Relaxed crystal structures

W3Be2B2 (Immm), relaxed in r2SCAN:
{"group": "Immm", "cell": {"a": 3.161, "b": 3.145, "c": 14.264}, "sites": [["W", "2a", 0, 0, 0], ["W", "4j", 0.5, 0, 0.1889], ["Be", "4i", 0, 0, 0.4332], ["B", "4j", 0.5, 0, 0.361]]}

WReB (Fmmm), relaxed in r2SCAN:
{"group": "Fmmm", "cell": {"a": 7.784, "b": 7.823, "c": 4.674}, "sites": [["W", "8g", 0.1672, 0, 0], ["Re", "8h", 0, 0.3307, 0], ["B", "8f", 0.25, 0.25, 0.25]]}

WMoB2 (Amm2), relaxed in r2SCAN:
{"group": "Amm2", "cell": {"a": 3.087, "b": 3.155, "c": 8.478}, "sites": [["W", "2a", 0, 0, 0.146], ["Mo", "2b", 0.5, 0, 0.8569], ["B", "2a", 0, 0, 0.4417], ["B", "2b", 0.5, 0, 0.5629]]}

W3ReB4 (Imm2), relaxed in r2SCAN:
{"group": "Imm2", "cell": {"a": 3.147, "b": 6.167, "c": 8.45}, "sites": [["Re", "2a", 0, 0, 0], ["W", "2b", 0, 0.5, 1.0002], ["W", "4d", 0, 0.2452, 0.2874], ["B", "2a", 0, 0, 0.7068], ["B", "2b", 0, 0.5, 0.7047], ["B", "4d", 0, 0.2497, 0.5831]]}

WMoB2 (Amm2), relaxed in PBE:
{"group": "Amm2", "cell": {"a": 3.094, "b": 3.17, "c": 8.517}, "sites": [["W", "2a", 0, 0, 0.146], ["Mo", "2b", 0.5, 0, 0.857], ["B", "2a", 0, 0, 0.4419], ["B", "2b", 0.5, 0, 0.5624]]}
